Relaxed point defects in CsMg4P3 (P4/mmm)

Each is one defect in a periodic cell, named by the atoms that it adds and removes. Nearby atoms may have rearranged, and its site needn't be the most stable one. Unless it was free, the lattice is the bulk crystal's, which may come from another functional.

P in place of one Mg atom (Cs6Mg23P19, charge +3), relaxed in r2SCAN:
48
Lattice="-4.3717 8.7434 0 0 -4.3717 -10.5723 -8.7434 -8.7434 0" pbc="T T T"
P -10.93 -6.554 -8.21
P -6.542 -6.569 -8.204
P -6.562 -2.186 -8.178
P -6.576 2.2 -8.211
P -11.331 -2.19 -7.936
P -1.778 -2.174 -7.926
Mg -4.392 2.139 -7.055
Mg -4.371 -6.558 -6.954
Mg -8.724 -6.506 -7.05
Mg -6.535 -4.382 -6.957
Mg -6.58 0.011 -6.964
Mg -6.542 -8.659 -6.876
Mg -10.935 -4.464 -6.87
Mg -2.199 -4.454 -6.885
Mg -2.175 0.098 -6.87
Mg -8.725 -2.196 -6.808
Mg -4.392 -2.175 -6.812
P -8.736 -10.927 -6.662
P -8.737 -9.011 -5.367
P -4.375 4.64 -5.371
P -8.751 -4.385 -5.327
P -4.356 -4.353 -5.324
P -8.758 -0.021 -5.321
P -4.357 0.012 -5.337
Mg -6.525 -4.355 -3.681
Mg -10.917 -4.329 -3.664
Mg -6.575 -0.019 -3.704
Mg -2.185 -0.048 -3.667
Mg -8.739 2.185 -3.727
Mg -6.581 4.411 -3.663
Mg -8.722 -6.444 -3.618
Mg -8.726 -2.198 -3.635
Mg -4.377 -2.179 -3.646
Mg -10.892 -0.044 -3.636
Mg -4.373 2.071 -3.635
Mg -4.362 6.557 -3.449
P -6.548 -6.577 -2.468
P -6.547 2.201 -2.496
P -2.18 2.181 -2.506
P -10.888 -2.201 -2.358
P -6.547 -2.183 -2.428
P -2.213 -2.184 -2.373
Cs -4.324 -4.336 -0.06
Cs -8.677 -0.032 -0.077
Cs -4.421 4.37 -0.051
Cs -8.746 -8.737 -0.012
Cs -8.705 -4.334 -0.026
Cs -4.442 -0.088 -0.047

P in place of one Mg atom (Cs6Mg23P19, charge +1), relaxed in r2SCAN:
48
Lattice="-4.3717 8.7434 0 0 -4.3717 -10.5723 -8.7434 -8.7434 0" pbc="T T T"
P -10.935 -6.537 -8.214
P -6.56 -6.533 -8.211
P -6.564 -2.184 -8.165
P -6.549 2.187 -8.213
P -11.329 -2.155 -7.992
P -1.784 -2.166 -7.998
Mg -4.363 -6.543 -6.973
Mg -8.748 -6.446 -6.949
Mg -6.544 -4.368 -6.928
Mg -6.57 0.007 -6.945
Mg -4.372 2.09 -6.935
Mg -6.623 -8.617 -6.847
Mg -2.075 -4.462 -6.838
Mg -11.048 -4.443 -6.826
Mg -8.777 -2.172 -6.819
Mg -4.338 -2.197 -6.831
Mg -2.099 0.108 -6.845
P -8.745 -10.859 -6.683
P -8.737 -8.486 -5.273
P -4.336 -4.386 -5.325
P -8.773 -4.314 -5.307
P -4.337 -0.07 -5.315
P -8.77 0.012 -5.325
P -4.367 4.074 -5.23
Mg -4.366 6.525 -3.969
Mg -6.535 -4.351 -3.686
Mg -8.774 -2.189 -3.652
Mg -4.328 -2.204 -3.667
Mg -6.569 -0.037 -3.704
Mg -8.74 2.176 -3.681
Mg -6.509 4.295 -3.651
Mg -8.744 -6.448 -3.613
Mg -10.988 -4.413 -3.624
Mg -10.968 0.043 -3.641
Mg -2.116 0.007 -3.631
Mg -4.357 2.056 -3.616
P -11.007 -2.179 -2.515
P -2.098 -2.222 -2.518
P -6.538 -6.514 -2.401
P -6.546 -2.192 -2.439
P -6.571 2.111 -2.407
P -2.173 2.163 -2.339
Cs -4.305 -4.328 -0.078
Cs -8.712 -0.072 -0.07
Cs -4.422 -0.064 -0.056
Cs -4.389 4.46 -0.093
Cs -8.737 -4.334 -0.016
Cs -4.368 8.684 -0.047

P in place of one Mg atom (Cs6Mg23P19, charge +2, atomic moments summing to 0.5 μB), loosely relaxed in r2SCAN:
48
Lattice="-4.3717 8.7434 0 0 -4.3717 -10.5723 -8.7434 -8.7434 0" pbc="T T T"
P -10.951 -6.514 -8.211
P -6.546 -6.533 -8.224
P -6.558 -2.178 -8.155
P -6.55 2.22 -8.21
P -11.295 -2.128 -8.006
P -1.808 -2.124 -8.003
Mg -8.744 -6.469 -7.028
Mg -4.351 -6.517 -6.975
Mg -6.57 0.032 -6.962
Mg -6.535 -8.606 -6.884
Mg -6.539 -4.373 -6.941
Mg -2.192 0.135 -6.879
Mg -4.393 2.158 -6.942
P -8.735 -10.731 -6.771
Mg -11.034 -4.423 -6.828
Mg -2.099 -4.427 -6.842
Mg -8.738 -2.178 -6.799
Mg -4.372 -2.177 -6.799
P -8.738 -8.773 -5.386
P -8.771 -4.368 -5.326
P -4.338 -4.368 -5.329
P -8.761 -0.007 -5.329
P -4.348 -0.026 -5.318
P -4.374 4.224 -5.224
Mg -6.527 -4.367 -3.692
Mg -6.566 -0.038 -3.688
Mg -8.73 2.165 -3.701
Mg -4.371 6.479 -3.745
Mg -8.737 -6.469 -3.619
Mg -10.956 -4.41 -3.628
Mg -8.753 -2.215 -3.641
Mg -4.348 -2.21 -3.649
Mg -10.917 -0.026 -3.648
Mg -2.169 -0.045 -3.641
Mg -4.37 2.097 -3.62
Mg -6.545 4.318 -3.63
P -6.55 -6.569 -2.458
P -10.958 -2.207 -2.446
P -6.55 -2.207 -2.437
P -2.151 -2.221 -2.439
P -6.571 2.126 -2.416
P -2.157 2.131 -2.405
Cs -8.723 -0.027 -0.052
Cs -8.73 -4.328 -0.035
Cs -4.388 -0.049 -0.025
Cs -8.711 4.385 -0.038
Cs -4.384 4.401 -0.034
Cs -4.372 8.693 -0.046

Cs in place of one P atom (Cs7Mg24P17, charge +2), relaxed in r2SCAN:
48
Lattice="-4.3717 8.7434 0 0 -4.3717 -10.5723 -8.7434 -8.7434 0" pbc="T T T"
Cs -4.452 -0.141 -10.567
Cs -10.904 -2.219 -9.858
P -2.092 -2.146 -8.155
P -6.565 -6.711 -8.133
P -10.932 -6.399 -8.136
P -6.664 -2.221 -8.149
P -6.563 2.185 -8.146
Mg -4.374 -2.185 -6.964
Mg -8.747 -6.556 -6.881
Mg -4.367 -6.587 -6.905
Mg -6.555 -4.435 -6.93
Mg -2.188 -4.36 -6.927
Mg -6.564 -0.011 -6.921
Mg -2.192 0.065 -6.932
Mg -4.383 2.217 -6.902
Mg -8.782 -10.913 -6.688
Mg -6.556 -8.768 -6.673
Mg -10.93 -4.341 -6.673
Mg -8.708 -2.206 -6.671
P -4.365 -4.37 -5.342
P -4.366 0.009 -5.333
P -8.76 -8.725 -5.231
P -8.733 -4.388 -5.22
P -8.725 -0.011 -5.226
P -4.381 4.373 -5.225
Mg -6.531 -4.34 -3.69
Mg -4.362 -2.179 -3.748
Mg -6.528 0.003 -3.663
Mg -2.203 0.007 -3.678
Mg -8.709 2.192 -3.669
Mg -6.56 4.361 -3.673
Mg -8.764 -6.552 -3.614
Mg -10.943 -4.379 -3.564
Mg -8.729 -2.186 -3.571
Mg -10.923 -0.003 -3.579
Mg -4.371 2.182 -3.644
Mg -4.372 6.558 -3.599
P -6.539 -6.519 -2.511
P -2.211 -2.186 -2.457
P -10.937 -2.175 -2.355
P -6.497 -2.187 -2.423
P -6.55 2.185 -2.398
P -2.198 2.16 -2.368
Cs -4.08 -3.949 -0.116
Cs -8.259 -0.296 -0.058
Cs -4.715 8.331 -0.075
Cs -9.196 -4.11 -0.034
Cs -4.319 0.12 -0.024

Cs in place of one P atom (Cs7Mg24P17, charge +4), relaxed in r2SCAN:
48
Lattice="-4.3717 8.7434 0 0 -4.3717 -10.5723 -8.7434 -8.7434 0" pbc="T T T"
Cs -10.918 -2.195 -9.442
P -6.571 2.187 -8.276
P -6.536 -6.727 -8.217
P -10.952 -6.389 -8.227
P -6.632 -2.243 -8.21
P -2.142 -2.132 -8.215
Mg -2.257 -4.393 -7.052
Mg -6.508 0.021 -7.057
Mg -8.743 -6.569 -7.037
Mg -4.309 -6.586 -6.983
Mg -6.48 -4.493 -7.016
Mg -4.387 -2.191 -6.981
Mg -2.286 0.12 -7.038
Mg -4.445 2.219 -7.008
Mg -6.545 -8.365 -6.416
Mg -10.924 -4.769 -6.42
Mg -8.238 -2.225 -6.395
Mg -0.507 -2.136 -6.424
P -4.376 -4.408 -5.383
P -4.38 0.03 -5.41
P -4.355 4.422 -5.277
P -8.729 -8.716 -5.245
P -8.738 -4.394 -5.23
P -8.753 -0.04 -5.239
Mg -4.372 -2.179 -3.811
Mg -6.514 -4.364 -3.652
Mg -6.513 0.011 -3.718
Mg -2.218 0.007 -3.736
Mg -4.362 2.176 -3.702
Mg -6.575 4.361 -3.731
Mg -8.727 -6.554 -3.558
Mg -8.734 2.202 -3.643
Mg -10.94 -4.361 -3.454
Mg -8.754 -2.187 -3.462
Mg -4.336 6.558 -3.501
Mg -10.911 0.004 -3.393
P -6.488 -2.171 -2.476
P -2.224 -2.183 -2.537
P -6.536 2.189 -2.473
P -2.201 2.141 -2.415
P -6.522 -6.508 -2.327
P -10.935 -2.184 -2.251
Cs -4.127 -4.014 -0.22
Cs -9.122 -4.158 -0.052
Cs -0.342 -0.335 -0.131
Cs -8.264 -0.201 -0.123
Cs -4.321 0.086 -0.113
Cs -4.478 4.208 -0.049

Cs in place of one P atom (Cs7Mg24P17, charge -2), relaxed in r2SCAN:
48
Lattice="-4.3717 8.7434 0 0 -4.3717 -10.5723 -8.7434 -8.7434 0" pbc="T T T"
Cs -4.37 -4.254 -10.461
Cs -4.372 -0.126 -10.436
Cs -6.519 -10.11 -9.854
P -10.948 -6.863 -8.141
P -6.575 -6.682 -8.071
P -2.22 -2.281 -8.129
P -6.577 -2.214 -8.104
P -6.553 2.13 -8.048
Mg -10.894 -4.391 -7.854
Mg -8.525 -11.23 -7.133
Mg -8.972 -2.405 -7.02
Mg -6.64 -4.425 -6.887
Mg -4.391 -2.227 -6.877
Mg -8.809 -6.563 -6.834
Mg -4.398 -6.631 -6.811
Mg -2.154 -4.415 -6.841
Mg -2.076 -0.189 -6.795
Mg -6.621 -0.075 -6.794
Mg -4.308 2.194 -6.842
Mg -6.609 -8.904 -6.682
P -8.663 -4.408 -5.159
P -4.372 -4.388 -5.222
P -4.382 -0.008 -5.19
P -4.457 4.314 -5.184
P -8.793 -8.628 -5.099
P -8.683 0.074 -5.101
Mg -10.953 -4.368 -3.838
Mg -4.38 6.575 -3.776
Mg -8.713 -2.196 -3.696
Mg -4.367 -2.176 -3.651
Mg -8.76 -6.507 -3.565
Mg -6.547 -4.384 -3.608
Mg -10.925 0.007 -3.601
Mg -2.187 0.082 -3.585
Mg -8.696 2.187 -3.562
Mg -4.396 2.236 -3.583
Mg -6.53 4.37 -3.612
Mg -6.546 0.023 -3.537
P -10.95 -2.209 -2.485
P -6.534 -6.581 -2.396
P -2.163 -2.151 -2.429
P -6.522 -2.209 -2.336
P -6.539 2.219 -2.257
P -2.227 2.267 -2.332
Cs -0.221 -0.135 -0.167
Cs -9.387 -4.03 -0.142
Cs -8.423 -0.113 -0.099
Cs -8.127 4.881 -0.046

Cs in place of one P atom (Cs7Mg24P17, charge -4), loosely relaxed in r2SCAN:
48
Lattice="-4.3717 8.7434 0 0 -4.3717 -10.5723 -8.7434 -8.7434 0" pbc="T T T"
Cs -0.213 -4.431 -10.565
Cs -4.789 0.022 -10.263
P -2.469 -2.088 -8.387
P -11.111 -1.954 -8.378
Mg -10.376 -4.322 -8.27
P -11.14 -6.637 -8.159
P -6.613 -6.581 -8.196
P -6.611 -2.132 -8.205
P -6.673 2.19 -8.192
Mg -9.002 -10.917 -7.206
Mg -6.69 -4.367 -7.01
Mg -8.821 -2.294 -7.007
Mg -6.667 -8.71 -6.913
Mg -4.44 -6.532 -6.916
Mg -8.845 -6.382 -6.905
Mg -2.138 -4.281 -6.865
Mg -4.471 -2.261 -6.887
Mg -6.613 0.014 -6.914
Mg -2.367 -0.026 -6.931
Mg -4.542 2.372 -6.743
Cs -11.364 -3.973 -5.435
P -8.799 -8.796 -5.269
P -4.33 -4.44 -5.301
P -4.421 -0.2 -5.261
P -8.795 -0.084 -5.307
P -8.341 -4.447 -5.12
Mg -4.398 2.121 -3.798
Mg -4.322 -2.321 -3.693
Mg -10.889 -0.019 -3.658
Mg -8.642 2.164 -3.702
Mg -6.119 4.345 -3.668
Mg -8.714 -6.451 -3.6
Mg -6.405 -4.458 -3.627
Mg -8.706 -2.403 -3.613
Mg -6.531 -0.101 -3.635
Mg -2.258 -0.056 -3.648
Mg -4.464 6.647 -3.424
Mg -3.047 4.34 -2.512
P -6.453 -6.64 -2.361
P -6.49 -2.259 -2.363
P -6.535 2.079 -2.372
P -2.298 -2.153 -2.258
P -10.86 -2.094 -2.262
P -2.152 2.068 -2.342
Cs -8.432 0.013 -0.354
Cs -4.449 -4.371 -0.027
Cs -8.751 -4.298 -0.009
Cs -4.39 0.012 -0.011

Cs in place of one P atom (Cs7Mg24P17, charge +3, atomic moments summing to 0.2 μB), relaxed in r2SCAN:
48
Lattice="-4.3717 8.7434 0 0 -4.3717 -10.5723 -8.7434 -8.7434 0" pbc="T T T"
Cs -10.94 -2.248 -9.71
P -6.557 -6.714 -8.164
P -10.936 -6.389 -8.169
P -6.652 -2.228 -8.174
P -2.108 -2.138 -8.181
P -6.568 2.187 -8.202
Mg -6.522 -4.454 -6.96
Mg -2.22 -4.376 -6.979
Mg -4.378 -2.185 -6.969
Mg -6.54 0.007 -6.975
Mg -2.231 0.091 -6.972
Mg -8.745 -6.556 -6.928
Mg -4.345 -6.584 -6.94
Mg -4.408 2.22 -6.948
Mg -8.973 -10.898 -6.579
Mg -6.55 -8.611 -6.575
Mg -10.925 -4.5 -6.572
Mg -8.531 -2.212 -6.57
P -4.369 -4.382 -5.361
P -4.368 0.017 -5.367
P -8.74 -8.725 -5.236
P -8.736 -4.385 -5.221
P -8.739 -0.025 -5.234
P -4.366 4.399 -5.248
Mg -4.365 -2.178 -3.771
Mg -6.519 -4.342 -3.672
Mg -6.518 0.004 -3.688
Mg -2.209 0 -3.698
Mg -8.716 2.2 -3.664
Mg -4.363 2.176 -3.672
Mg -6.568 4.366 -3.696
Mg -8.747 -6.552 -3.585
Mg -10.939 -4.372 -3.512
Mg -8.735 -2.186 -3.521
Mg -10.914 -0.002 -3.5
Mg -4.358 6.557 -3.548
P -2.22 -2.188 -2.48
P -6.526 -6.511 -2.438
P -6.489 -2.176 -2.437
P -2.198 2.148 -2.387
P -6.54 2.187 -2.438
P -10.934 -2.178 -2.307
Cs -4.108 -3.975 -0.162
Cs -8.243 -0.264 -0.091
Cs -4.315 0.099 -0.064
Cs -4.735 8.334 -0.102
Cs -9.168 -4.111 -0.039
Cs -4.472 4.223 -0.021

Cs in place of one P atom (Cs7Mg24P17, charge +1, atomic moments summing to 0.2 μB), relaxed in r2SCAN:
48
Lattice="-4.3717 8.7434 0 0 -4.3717 -10.5723 -8.7434 -8.7434 0" pbc="T T T"
Cs -4.309 -4.244 -10.569
Cs -4.454 -0.135 -10.547
Cs -10.852 -2.232 -9.831
P -6.59 -2.221 -8.166
P -2.183 -2.146 -8.174
P -6.568 -6.717 -8.114
P -10.929 -6.39 -8.12
P -6.564 2.19 -8.131
Mg -8.748 -6.557 -6.861
Mg -4.375 -6.611 -6.878
Mg -6.55 -4.429 -6.929
Mg -2.205 -4.349 -6.915
Mg -4.381 -2.185 -6.938
Mg -6.554 -0.016 -6.914
Mg -2.201 0.058 -6.933
Mg -4.377 2.244 -6.882
Mg -8.785 -10.931 -6.822
Mg -8.707 -2.181 -6.781
Mg -6.539 -8.877 -6.746
Mg -10.953 -4.242 -6.731
P -4.368 -4.379 -5.31
P -4.367 0.018 -5.306
P -8.764 -8.734 -5.24
P -8.736 -4.379 -5.229
P -8.709 0.001 -5.204
P -4.4 4.366 -5.204
Mg -6.545 -4.353 -3.686
Mg -4.362 -2.181 -3.729
Mg -2.193 0.012 -3.674
Mg -8.764 -6.553 -3.627
Mg -10.947 -4.378 -3.589
Mg -8.729 -2.185 -3.611
Mg -10.924 0 -3.611
Mg -6.536 0.009 -3.646
Mg -8.71 2.182 -3.639
Mg -4.379 2.19 -3.628
Mg -6.554 4.355 -3.647
Mg -4.375 6.559 -3.641
P -6.552 -6.532 -2.491
P -10.936 -2.174 -2.375
P -6.507 -2.193 -2.418
P -2.204 -2.182 -2.442
P -6.551 2.182 -2.362
P -2.196 2.169 -2.366
Cs -4.094 -3.948 -0.087
Cs -4.688 8.364 -0.057
Cs -9.184 -4.138 -0.023
Cs -8.249 -0.303 -0.048

Cs in place of one P atom (Cs7Mg24P17, charge -1, atomic moments summing to 0.2 μB), relaxed in r2SCAN:
48
Lattice="-4.3717 8.7434 0 0 -4.3717 -10.5723 -8.7434 -8.7434 0" pbc="T T T"
Cs -4.347 -4.267 -10.51
Cs -4.416 -0.137 -10.493
Cs -6.549 -10.378 -9.853
P -2.23 -2.21 -8.156
P -6.571 -6.668 -8.112
P -10.942 -6.631 -8.126
P -6.536 -2.217 -8.145
P -6.547 2.162 -8.085
Mg -10.944 -4.233 -7.209
Mg -8.674 -11.002 -7.008
Mg -8.814 -2.215 -6.97
Mg -8.771 -6.595 -6.865
Mg -4.386 -6.635 -6.855
Mg -6.597 -4.421 -6.911
Mg -2.163 -4.376 -6.882
Mg -4.382 -2.223 -6.879
Mg -6.585 -0.05 -6.853
Mg -2.165 -0.061 -6.867
Mg -4.342 2.214 -6.853
Mg -6.542 -8.879 -6.76
P -4.363 -4.399 -5.254
P -8.776 -8.727 -5.198
P -8.719 -4.404 -5.235
P -4.381 -0.01 -5.23
P -4.41 4.332 -5.212
P -8.684 0.019 -5.147
Mg -10.946 -4.394 -3.746
Mg -8.715 -2.211 -3.669
Mg -4.365 -2.201 -3.662
Mg -4.376 6.551 -3.713
Mg -8.76 -6.56 -3.62
Mg -6.556 -4.398 -3.645
Mg -10.918 -0.023 -3.634
Mg -6.552 -0.002 -3.561
Mg -2.175 0.033 -3.625
Mg -8.697 2.16 -3.589
Mg -4.383 2.207 -3.599
Mg -6.527 4.351 -3.625
P -6.547 -6.595 -2.454
P -10.939 -2.213 -2.454
P -6.525 -2.23 -2.358
P -2.17 -2.172 -2.424
P -2.201 2.207 -2.356
P -6.538 2.193 -2.3
Cs -9.37 -4.058 -0.069
Cs -3.88 -3.901 -0.049
Cs -8.48 -0.171 -0.006
Cs -4.522 8.519 -0.046

Cs in place of one P atom (Cs7Mg24P17, charge -3, atomic moments summing to 0.2 μB), loosely relaxed in r2SCAN:
48
Lattice="-4.3717 8.7434 0 0 -4.3717 -10.5723 -8.7434 -8.7434 0" pbc="T T T"
Cs -0.221 -4.383 -10.566
Cs -4.76 -0.01 -10.266
P -11.083 -1.984 -8.393
Mg -10.315 -4.347 -8.282
P -2.418 -2.161 -8.323
P -11.118 -6.647 -8.154
P -6.612 -6.586 -8.199
P -6.593 -2.15 -8.223
P -6.673 2.179 -8.203
Mg -8.952 -10.81 -7.247
Mg -6.691 -4.378 -7.006
Mg -8.789 -2.294 -7.021
Mg -6.635 -8.715 -6.928
Mg -4.441 -6.535 -6.929
Mg -8.832 -6.421 -6.896
Mg -4.471 -2.27 -6.887
Mg -6.627 -0.009 -6.933
Mg -2.354 -0.039 -6.926
Mg -2.126 -4.342 -6.814
Mg -4.539 2.262 -6.791
Cs -11.406 -3.911 -5.468
P -8.793 -8.816 -5.277
P -4.346 -4.43 -5.301
P -4.43 -0.175 -5.273
P -8.795 -0.093 -5.308
P -8.38 -4.435 -5.135
Mg -4.428 2.138 -3.775
Mg -4.345 -2.303 -3.681
Mg -10.896 -0.01 -3.657
Mg -2.269 -0.049 -3.661
Mg -8.666 2.171 -3.689
Mg -8.732 -6.431 -3.591
Mg -6.431 -4.447 -3.635
Mg -8.711 -2.399 -3.594
Mg -6.551 -0.098 -3.639
Mg -6.156 4.369 -3.586
Mg -4.46 6.662 -3.35
Mg -3.025 4.359 -2.504
P -6.477 -6.629 -2.368
P -6.499 -2.251 -2.362
P -6.551 2.088 -2.379
P -2.184 2.076 -2.375
P -2.317 -2.133 -2.259
P -10.857 -2.08 -2.247
Cs -8.436 0.034 -0.368
Cs -4.446 -4.366 -0.031
Cs -8.709 -4.272 -0.03
Cs -4.398 -0.02 -0.009

Mg in place of one P atom (Cs6Mg25P17, charge +3), relaxed in r2SCAN:
48
Lattice="-4.3717 8.7434 0 0 -4.3717 -10.5723 -8.7434 -8.7434 0" pbc="T T T"
Mg -10.849 -2.247 -9.842
P -6.54 -6.622 -8.167
P -10.932 -6.491 -8.211
P -6.6 -2.207 -8.16
P -2.178 -2.158 -8.156
P -6.581 2.196 -8.164
Mg -6.537 0.013 -6.955
Mg -2.245 0.059 -6.956
Mg -4.393 2.21 -6.964
Mg -8.745 -6.561 -6.941
Mg -4.355 -6.56 -6.885
Mg -6.532 -4.414 -6.908
Mg -2.22 -4.377 -6.939
Mg -4.391 -2.181 -6.911
Mg -10.922 -4.474 -6.802
Mg -8.944 -10.899 -6.711
Mg -6.543 -8.597 -6.711
Mg -8.583 -2.196 -6.724
P -8.683 -8.73 -5.262
P -8.747 -4.379 -5.264
P -4.408 -4.411 -5.257
P -4.372 0.013 -5.338
P -4.325 4.42 -5.326
P -8.801 -0.026 -5.24
Mg -4.371 -2.177 -3.705
Mg -6.53 0.003 -3.689
Mg -2.202 -0.01 -3.697
Mg -4.358 2.171 -3.705
Mg -6.563 4.368 -3.689
Mg -10.936 -4.379 -3.613
Mg -6.532 -4.34 -3.557
Mg -8.744 -2.188 -3.572
Mg -4.344 6.546 -3.595
Mg -8.754 -6.559 -3.542
Mg -10.92 -0.019 -3.468
Mg -8.735 2.203 -3.54
P -2.189 -2.189 -2.474
P -6.522 -2.157 -2.409
P -6.519 2.186 -2.436
P -2.206 2.156 -2.415
P -10.929 -2.216 -2.335
P -6.57 -6.534 -2.118
Cs -4.113 -3.96 -0.082
Cs -4.683 8.386 -0.065
Cs -9.118 -4.208 -0.041
Cs -8.305 -0.285 -0.043
Cs -4.327 0.129 -0.027
Cs -4.441 4.254 -0.024

Mg in place of one P atom (Cs6Mg25P17, charge -3), relaxed in r2SCAN:
48
Lattice="-4.3717 8.7434 0 0 -4.3717 -10.5723 -8.7434 -8.7434 0" pbc="T T T"
Cs -4.363 -0.063 -10.463
Cs -4.384 -4.282 -10.426
Mg -10.916 -2.147 -9.179
P -10.931 -6.693 -8.132
P -6.567 -6.404 -8.1
P -2.268 -2.23 -8.1
P -6.499 -2.139 -8.081
P -6.568 2.184 -8.075
Mg -6.62 -8.811 -7.263
Mg -10.918 -4.283 -7.295
Mg -8.578 -10.963 -7.241
Mg -8.921 -2.127 -7.185
Mg -4.421 -6.559 -6.809
Mg -8.756 -6.537 -6.823
Mg -2.14 -4.373 -6.828
Mg -6.636 -4.281 -6.806
Mg -4.377 -2.185 -6.804
Mg -2.107 -0.08 -6.845
Mg -6.601 -0.002 -6.814
Mg -4.335 2.178 -6.843
P -8.798 -8.65 -5.198
P -8.691 -4.441 -5.154
P -4.361 -4.386 -5.18
P -4.371 0.003 -5.191
P -8.666 0.066 -5.18
P -4.424 4.262 -5.213
Mg -10.94 -4.39 -3.761
Mg -8.73 -2.195 -3.779
Mg -10.92 0.008 -3.771
Mg -4.359 6.561 -3.845
Mg -8.738 -6.562 -3.572
Mg -6.56 -4.441 -3.57
Mg -4.364 -2.198 -3.632
Mg -6.556 0.016 -3.581
Mg -2.169 0.05 -3.617
Mg -4.387 2.19 -3.58
Mg -6.526 4.33 -3.601
Mg -8.714 2.151 -3.546
P -10.944 -2.189 -2.522
P -6.554 -2.207 -2.4
P -2.144 -2.185 -2.445
P -6.527 -6.64 -2.344
P -6.533 2.185 -2.256
P -2.211 2.219 -2.323
Cs -9.024 -4.19 -0.131
Cs -8.546 -0.202 -0.083
Cs -4.495 8.518 -0.146
Cs -4.177 -4.065 -0.047

Mg in place of one Cs atom (Cs5Mg25P18, charge +1), loosely relaxed in r2SCAN:
48
Lattice="-4.3717 8.7434 0 0 -4.3717 -10.5723 -8.7434 -8.7434 0" pbc="T T T"
Cs -9.183 -4.459 -10.57
Cs -4.953 -4.297 -10.566
Cs -8.841 -0.19 -10.565
P -10.916 -6.549 -8.153
P -6.541 -2.153 -8.162
P -2.173 -2.159 -8.177
P -6.516 2.247 -8.241
P -6.554 -6.52 -8.14
P -10.894 -2.135 -8.132
Mg -8.717 -10.903 -6.951
Mg -6.535 -8.708 -6.893
Mg -8.737 -6.534 -6.892
Mg -4.387 -6.504 -6.925
Mg -10.907 -4.336 -6.947
Mg -6.571 -4.332 -6.904
Mg -2.142 -4.291 -6.922
Mg -4.348 -2.167 -6.92
Mg -8.724 -2.149 -6.904
Mg -6.523 -0.004 -6.931
Mg -2.159 0.014 -6.914
Mg -4.305 2.231 -6.908
P -8.732 -8.737 -5.264
P -8.719 -4.346 -5.287
P -4.293 -4.318 -5.277
P -4.351 0.025 -5.286
P -8.68 0.07 -5.318
P -4.38 4.399 -5.285
Mg -10.893 -4.365 -3.68
Mg -6.531 -4.348 -3.666
Mg -8.715 -2.177 -3.665
Mg -6.555 0.028 -3.66
Mg -2.134 0.071 -3.655
Mg -8.708 2.218 -3.667
Mg -4.346 2.198 -3.654
Mg -4.296 6.597 -3.672
Mg -8.704 -6.54 -3.627
Mg -4.384 -2.14 -3.646
Mg -10.906 0.027 -3.627
Mg -6.512 4.362 -3.638
P -6.506 -6.52 -2.439
P -10.896 -2.189 -2.428
P -6.538 -2.165 -2.414
P -6.529 2.211 -2.406
P -2.164 2.205 -2.411
P -2.132 -2.137 -2.332
Cs -8.665 -4.61 0.001
Mg -1.615 -1.516 -0.001
Cs -4.068 4.074 -0.004

One Mg vacancy (Cs12Mg47P36, charge -2), relaxed in r2SCAN:
95
Lattice="-4.3717 -13.1151 0 -8.7434 4.3717 10.5723 -8.7434 -4.3717 -10.5723" pbc="T T T"
P -10.962 -10.962 -8.169
P -10.903 -6.525 -8.172
Mg -15.114 -13.273 -7.013
Mg -11.122 -13.284 -7.015
Mg -10.934 -8.743 -6.974
Mg -10.744 -4.205 -7.018
Mg -6.753 -4.212 -7.018
Mg -8.792 -10.997 -6.934
Mg -13.113 -10.915 -6.883
Mg -8.753 -6.571 -6.884
P -8.748 -13.136 -5.326
P -13.116 -12.986 -5.266
P -8.751 -8.784 -5.31
P -13.115 -8.7 -5.31
P -8.748 -4.502 -5.269
P -13.118 -4.353 -5.329
Mg -8.745 -2.188 -3.962
Mg -15.278 -13.088 -3.725
Mg -10.956 -13.1 -3.72
Mg -17.487 -10.932 -3.72
Mg -13.117 -10.908 -3.677
Mg -8.746 -10.949 -3.705
Mg -6.557 -8.756 -3.7
Mg -15.305 -8.726 -3.697
Mg -10.931 -8.743 -3.686
Mg -8.748 -6.579 -3.673
Mg -13.118 -6.537 -3.703
Mg -15.283 -4.363 -3.715
Mg -10.907 -4.392 -3.726
Mg -6.585 -4.403 -3.732
Mg -13.091 -2.179 -3.737
Mg -4.401 -2.195 -3.734
P -6.552 -10.943 -2.468
P -15.289 -2.181 -2.467
P -10.885 -2.184 -2.532
P -6.608 -2.199 -2.531
P -15.322 -10.902 -2.443
P -10.917 -10.922 -2.432
P -10.95 -6.565 -2.428
P -6.542 -6.582 -2.442
P -15.308 -6.541 -2.45
Cs -13.116 -13.144 -0.079
Cs -8.734 -4.361 -0.079
Cs -17.503 -13.099 -0.042
Cs -8.73 -13.116 -0.038
Cs -4.375 -13.035 0.022
Cs -8.724 -8.756 -0.027
Cs -4.377 -8.821 0.02
Cs -17.514 -8.748 -0.027
Cs -13.119 -8.746 -0.031
Cs -4.375 -4.393 -0.035
Cs -17.5 -4.347 -0.021
Cs -13.116 -4.341 -0.049
P -19.551 -10.934 2.196
P -6.683 -10.923 2.198
P -15.264 -10.932 2.376
P -10.973 -10.924 2.376
P -15.322 -6.568 2.388
P -10.924 -6.559 2.389
P -6.524 -6.58 2.404
P -15.34 -2.162 2.401
P -10.944 -2.182 2.385
P -6.544 -2.174 2.384
Mg -17.502 -10.935 3.529
Mg -8.735 -10.925 3.527
Mg -13.119 -10.93 3.635
Mg -15.314 -8.758 3.631
Mg -10.927 -8.75 3.631
Mg -13.125 -6.561 3.615
Mg -8.703 -6.609 3.619
Mg -15.329 -4.37 3.611
Mg -10.933 -4.37 3.62
Mg -6.537 -4.37 3.609
Mg -8.742 -2.181 3.613
Mg -13.163 -2.132 3.622
Mg -4.331 -2.117 3.635
Mg -10.939 0.008 3.628
Mg -6.554 0.016 3.627
P -8.742 -8.743 5.24
P -13.12 -4.372 5.236
P -8.742 -4.364 5.237
P -13.118 -0.003 5.24
P -13.119 -8.747 5.252
P -8.745 -0.002 5.253
Mg -15.322 -8.757 6.861
Mg -10.911 -8.744 6.856
Mg -13.118 -6.568 6.857
Mg -10.932 -4.369 6.861
Mg -13.117 -2.184 6.863
Mg -8.744 -2.176 6.868
Mg -10.952 -0.004 6.854
Mg -8.746 2.186 6.89
P -10.932 -6.553 8.093
P -10.929 -2.188 8.11
P -10.944 2.174 8.106
